Relaxed structures: Pm-3m Ti3AlN(100) on R-3m NaInSe2(10-14)

2 cells of Ti3AlN(100) on 1 of NaInSe2(10-14), with [010] along [1-210]; the film is strained by +0.8% and −3.2% in the plane and +1.5% along its normal. The learned potential PET-MAD placed the film on the substrate, for up to three pairs of terminations. DFT then relaxed up to 6 Å on each side of the interface, with the rest of the substrate held and the rest of the film rigid, and the same atoms of each slab alone.

The interface (6 Al, 8 In, 6 N, 8 Na, 16 Se and 18 Ti atoms), relaxed in r2SCAN+rVV10:
62
Lattice="3.9795 0 0 0 8.2879 0 0 0 48" pbc="T T F"
Se 0.006 5.413 7.123
Na 1.995 3.137 7.336
Se 3.978 0.827 7.451
In 1.994 7.156 7.62
In 0.001 0.967 10.214
Na 0 5.081 10.155
Se 1.99 2.865 10.32
Se 1.989 7.309 10.271
Se 0 0.954 13.002
In 1.99 2.878 13.101
Na 1.99 7.022 13.101
Se 0 4.801 13.2
Se 1.99 2.865 15.87
Na 0 0.645 15.969
In 0 4.789 15.969
Se 1.99 6.712 16.068
Se 0 4.776 18.738
Na 1.99 2.556 18.837
In 1.99 6.699 18.837
Se 0 0.335 18.936
Se 1.99 6.687 21.606
In 0 0.322 21.705
Na 0 4.466 21.705
Se 1.99 2.246 21.804
Se 3.977 0.247 24.515
In 1.986 2.233 24.487
Na 1.986 6.262 24.478
Se 3.976 4.086 25.006
In 3.965 6.769 27.268
Na 3.961 2.891 27.671
Se 1.97 0.743 28.548
Se 1.97 4.821 28.822
Ti 3.959 0.701 30.355
Ti 1.969 6.971 30.428
Ti 1.969 2.691 30.524
N 3.959 2.751 30.552
N 3.959 6.933 30.58
Ti 3.959 4.826 30.732
Al 1.969 0.677 32.608
Ti 3.959 2.547 32.661
Al 1.969 4.83 32.66
Ti 3.959 7.078 32.653
Ti 3.959 4.827 34.599
Ti 1.968 2.727 34.701
Ti 1.968 6.916 34.712
N 3.958 6.894 34.746
Ti 3.959 0.681 34.782
N 3.958 2.763 34.75
Al 1.968 0.681 36.795
Ti 3.959 2.752 36.82
Al 1.968 4.825 36.795
Ti 3.959 6.896 36.82
Ti 3.958 0.68 38.873
Ti 1.964 2.751 38.905
N 3.954 2.753 38.891
Ti 3.958 4.824 38.873
Ti 1.964 6.895 38.905
N 3.954 6.897 38.891
Al 1.967 0.682 40.879
Ti 3.954 2.754 40.926
Al 1.967 4.826 40.879
Ti 3.954 6.898 40.926

The strained slab of Pm-3m Ti3AlN(100) alone (6 Al, 6 N and 18 Ti atoms), relaxed in r2SCAN+rVV10:
30
Lattice="3.9795 0 0 0 8.2879 0 0 0 24" pbc="T T F"
N 3.96 2.727 6.734
N 3.96 6.87 6.734
Ti 1.97 2.727 7.05
Ti 1.97 6.87 7.05
Ti 3.96 0.654 7.076
Ti 3.96 4.798 7.083
Al 1.97 0.654 8.959
Ti 3.96 2.723 8.976
Al 1.97 4.798 8.961
Ti 3.96 6.874 8.976
Ti 3.96 0.654 11.061
Ti 1.969 2.725 11.057
N 3.959 2.726 11.053
Ti 3.96 4.798 11.057
Ti 1.97 6.87 11.057
N 3.959 6.87 11.053
Al 1.97 0.654 13.114
Ti 3.961 2.725 13.139
Al 1.97 4.798 13.114
Ti 3.961 6.869 13.139
Ti 3.959 0.654 15.191
Ti 1.965 2.724 15.224
N 3.956 2.726 15.21
Ti 3.959 4.798 15.191
Ti 1.965 6.868 15.224
N 3.956 6.87 15.21
Al 1.968 0.656 17.198
Ti 3.955 2.728 17.245
Al 1.968 4.8 17.198
Ti 3.955 6.871 17.245

The interface (6 Al, 8 In, 6 N, 8 Na, 16 Se and 18 Ti atoms), relaxed in r2SCAN+rVV10:
62
Lattice="3.9795 0 0 0 8.2879 0 0 0 48" pbc="T T F"
Se 0.006 5.413 7.402
Na 1.995 3.137 7.615
Se 3.978 0.827 7.731
In 1.994 7.156 7.9
Na 0 5.081 10.434
In 0.001 0.967 10.493
Se 1.99 2.865 10.599
Se 1.989 7.309 10.55
Se 0 0.954 13.281
In 1.99 2.878 13.38
Na 1.99 7.022 13.38
Se 0 4.801 13.479
Se 1.99 2.865 16.149
Na 0 0.645 16.248
In 0 4.789 16.248
Se 1.99 6.712 16.347
Se 0 4.776 19.017
Na 1.99 2.556 19.116
In 1.99 6.699 19.116
Se 0 0.335 19.215
Se 1.99 6.687 21.886
In 0 0.322 21.984
Na 0 4.466 21.984
Se 1.99 2.246 22.083
Se 0.003 0.188 24.684
In 1.994 2.138 24.886
Na 1.994 6.32 24.9
Se 0.005 4.17 25.226
Na 0.013 8.277 27.39
In 0.01 4.104 27.854
Se 2.002 1.867 28.02
Se 2.003 6.487 28.15
Ti 0.016 2.19 30.098
Ti 0.016 5.91 30.093
Al 2.006 8.155 30.151
Al 2.006 4.038 30.472
Ti 0.016 8.158 32.102
Ti 2.006 1.868 32.207
N 0.016 1.964 32.154
N 0.016 6.063 32.157
Ti 2.006 6.176 32.241
Ti 0.016 4.017 32.35
Ti 0.017 1.828 34.262
Al 2.006 4.013 34.307
Ti 0.017 6.213 34.268
Al 2.006 8.164 34.259
N 0.014 1.945 36.351
Ti 2.003 1.942 36.361
Ti 0.019 4.017 36.363
N 0.014 6.089 36.351
Ti 2.003 6.086 36.361
Ti 0.019 8.161 36.363
Ti 0.017 1.946 38.435
Al 2.008 4.018 38.443
Ti 0.017 6.09 38.435
Al 2.008 8.162 38.443
Ti 2.005 1.946 40.327
Ti 0.016 4.016 40.334
Ti 2.005 6.09 40.327
Ti 0.016 8.16 40.334
N 0.018 1.944 40.669
N 0.018 6.088 40.669

The strained slab of Pm-3m Ti3AlN(100) alone (6 Al, 6 N and 18 Ti atoms), relaxed in r2SCAN+rVV10:
30
Lattice="3.9795 0 0 0 8.2879 0 0 0 24" pbc="T T F"
Ti 0.022 1.921 6.747
Ti 0.022 6.065 6.747
Al 2.012 3.993 6.777
Al 2.012 8.137 6.777
N 0.022 1.921 8.774
Ti 2.012 1.921 8.793
Ti 0.022 3.993 8.835
N 0.022 6.065 8.774
Ti 2.012 6.065 8.793
Ti 0.022 8.137 8.834
Ti 0.022 1.92 10.854
Al 2.011 3.993 10.861
Ti 0.022 6.065 10.854
Al 2.011 8.137 10.861
N 0.02 1.923 12.929
Ti 2.009 1.92 12.939
Ti 0.024 3.995 12.941
N 0.02 6.067 12.929
Ti 2.009 6.064 12.939
Ti 0.024 8.139 12.941
Ti 0.023 1.924 15.014
Al 2.014 3.996 15.021
Ti 0.023 6.068 15.014
Al 2.014 8.14 15.021
Ti 2.011 1.924 16.906
Ti 0.022 3.994 16.912
Ti 2.011 6.068 16.906
Ti 0.022 8.138 16.912
N 0.023 1.921 17.247
N 0.023 6.066 17.247
